Relaxed surfaces of CsAs2Ni12Zn9Cu (P4/mmm)

Miller indices refer to the conventional cell with roughly a = 3.8 Å, c = 23.4 Å. A slab's termination, or an adsorbate's site, needn't be the most stable one. Unless it was free, the lattice is the bulk crystal's, which may come from another functional.

A (112) slab (8 As, 4 Cs, 4 Cu, 48 Ni and 36 Zn atoms), relaxed in PBEsol with the first 38 atoms held:
100
Lattice="5.2925 0 0 0 24.3764 0 0 0 26.4897" pbc="T T F"
As 2.646 19.765 11.439
Ni 1.323 1.62 11.469
Ni 3.969 1.62 11.469
Ni 1.323 14.926 11.718
Ni 3.969 14.926 11.718
Cu 0 9.89 11.953
Zn 2.646 9.89 11.953
Cs 0 22.078 11.953
Ni 1.323 4.854 12.189
Ni 3.969 4.854 12.189
Ni 1.323 18.16 12.437
Ni 3.969 18.16 12.437
As 2.646 0.015 12.468
Zn 0 13.034 12.653
Zn 2.646 13.043 12.654
Ni 1.323 8.031 12.895
Ni 3.969 8.031 12.895
Zn 0 2.953 13.121
Zn 2.646 3.008 13.133
Zn 0 16.198 13.356
Zn 2.646 16.253 13.369
Ni 1.323 11.175 13.594
Ni 3.969 11.175 13.594
Zn 0 6.163 13.835
Zn 2.646 6.172 13.837
As 0 19.191 14.022
Ni 1.323 1.045 14.052
Ni 3.969 1.045 14.052
Ni 1.323 14.352 14.301
Ni 3.969 14.352 14.301
Zn 0 9.316 14.536
Cu 2.646 9.316 14.536
Cs 2.646 21.504 14.536
Ni 1.323 4.279 14.772
Ni 3.969 4.279 14.772
Ni 1.323 17.586 15.02
Ni 3.969 17.586 15.02
As 0 23.817 15.051
Zn 0 17.245 8.139
As 0 19.697 8.226
Zn 2.646 17.412 8.291
Cs 2.646 22.306 8.488
Ni 1.316 12.236 8.648
Ni 3.976 12.236 8.648
Zn 0 7.329 8.695
Zn 2.646 7.38 8.696
Ni 1.398 2.234 9.102
Ni 3.894 2.234 9.102
Ni 1.337 15.546 9.192
Ni 3.955 15.546 9.192
Zn 0 10.317 9.312
Cu 2.646 10.341 9.35
Ni 1.336 5.534 9.639
Ni 3.957 5.534 9.639
As 0 0.602 9.786
Ni 1.299 18.77 9.884
Ni 3.993 18.77 9.884
Zn 0 13.691 10.014
Zn 2.646 13.663 10.028
Ni 1.315 8.56 10.34
Ni 3.977 8.56 10.34
Zn 0 3.674 10.449
Zn 2.646 3.655 10.52
Zn 0 16.848 10.8
Zn 2.646 16.799 10.809
Ni 1.317 11.74 10.991
Ni 3.976 11.74 10.991
Zn 0 6.727 11.292
Zn 2.646 6.731 11.298
Zn 0 12.474 15.192
Zn 2.646 12.478 15.197
Ni 1.33 7.465 15.499
Ni 3.963 7.465 15.499
Zn 0 2.407 15.681
Zn 2.646 2.357 15.69
Zn 2.646 15.531 16.041
Zn 0 15.55 15.97
Ni 1.331 10.646 16.15
Ni 3.962 10.646 16.15
Zn 0 5.543 16.462
Zn 2.646 5.515 16.475
Ni 1.347 0.435 16.606
Ni 3.946 0.435 16.606
As 2.646 18.604 16.704
Ni 1.311 13.671 16.85
Ni 3.982 13.671 16.85
Cu 0 8.865 17.14
Zn 2.646 8.888 17.178
Ni 1.309 3.66 17.298
Ni 3.984 3.66 17.298
Ni 1.248 16.971 17.388
Ni 4.045 16.971 17.388
Ni 1.33 6.97 17.842
Ni 3.962 6.97 17.842
Zn 0 11.826 17.793
Zn 2.646 11.877 17.795
Cs 0 21.276 18.001
Zn 0 1.794 18.199
As 2.646 23.885 18.264
Zn 2.646 1.961 18.35

A (110) slab (8 As, 4 Cs, 4 Cu, 48 Ni and 36 Zn atoms), relaxed in PBEsol with the first 50 atoms held:
100
Lattice="5.2925 0 0 0 23.795 0 0 0 25.6418" pbc="T T F"
Ni 1.323 3.719 10.836
Ni 3.969 3.719 10.836
Ni 1.323 7.032 10.836
Ni 3.969 7.032 10.836
Ni 1.323 10.287 10.836
Ni 3.969 10.287 10.836
Ni 1.323 13.508 10.836
Ni 3.969 13.508 10.836
Ni 1.323 16.763 10.836
Ni 3.969 16.763 10.836
Ni 1.323 20.076 10.836
Ni 3.969 20.076 10.836
Cs 0 0 12.159
As 2.646 2.37 12.159
Zn 0 5.379 12.159
Zn 2.646 5.436 12.159
Zn 0 8.668 12.159
Zn 2.646 8.677 12.159
Zn 0 11.897 12.159
Cu 2.646 11.897 12.159
Zn 0 15.127 12.159
Zn 2.646 15.118 12.159
Zn 0 18.416 12.159
Zn 2.646 18.359 12.159
As 2.646 21.425 12.159
Ni 1.323 3.719 13.482
Ni 3.969 3.719 13.482
Ni 1.323 7.032 13.482
Ni 3.969 7.032 13.482
Ni 1.323 10.287 13.482
Ni 3.969 10.287 13.482
Ni 1.323 13.508 13.482
Ni 3.969 13.508 13.482
Ni 1.323 16.763 13.482
Ni 3.969 16.763 13.482
Ni 1.323 20.076 13.482
Ni 3.969 20.076 13.482
Cs 2.646 0 14.806
As 0 2.37 14.806
Zn 0 5.436 14.806
Zn 2.646 5.379 14.806
Zn 0 8.677 14.806
Zn 2.646 8.668 14.806
Cu 0 11.897 14.806
Zn 2.646 11.897 14.806
Zn 0 15.118 14.806
Zn 2.646 15.127 14.806
Zn 0 18.359 14.806
Zn 2.646 18.416 14.806
As 0 21.425 14.806
Ni 1.34 7.036 8.31
Ni 3.953 7.036 8.31
Ni 1.319 10.335 8.331
Ni 3.973 10.335 8.331
Ni 1.319 13.46 8.331
Ni 3.973 13.46 8.331
Ni 1.34 16.759 8.31
Ni 3.953 16.759 8.31
Ni 1.395 3.823 8.363
Ni 3.897 3.823 8.363
Ni 1.395 19.972 8.363
Ni 3.897 19.972 8.363
Cs 2.646 0 8.465
As 0 2.384 9.392
Zn 0 8.672 9.444
Zn 0 15.123 9.444
As 0 21.411 9.392
Zn 0 5.449 9.463
Zn 2.646 5.439 9.533
Zn 2.646 8.681 9.455
Cu 0 11.897 9.549
Zn 2.646 11.897 9.545
Zn 2.646 15.114 9.455
Zn 0 18.346 9.463
Zn 2.646 18.356 9.533
Ni 1.347 3.681 16.108
Ni 3.946 3.681 16.108
Ni 1.316 10.273 16.146
Ni 3.977 10.273 16.146
Ni 1.316 13.522 16.146
Ni 3.977 13.522 16.146
Ni 1.347 20.114 16.108
Ni 3.946 20.114 16.108
Ni 1.316 7.059 16.175
Ni 3.977 7.059 16.175
Ni 1.316 16.736 16.175
Ni 3.977 16.736 16.175
Zn 0 5.337 17.364
Zn 0 8.694 17.44
Zn 2.646 8.698 17.428
Zn 0 11.897 17.39
Cu 2.646 11.897 17.375
Zn 0 15.101 17.44
Zn 2.646 15.097 17.428
Zn 0 18.458 17.364
Zn 2.646 5.534 17.488
Zn 2.646 18.26 17.488
As 2.646 3.137 17.933
As 2.646 20.658 17.933
Cs 0 0 18.023
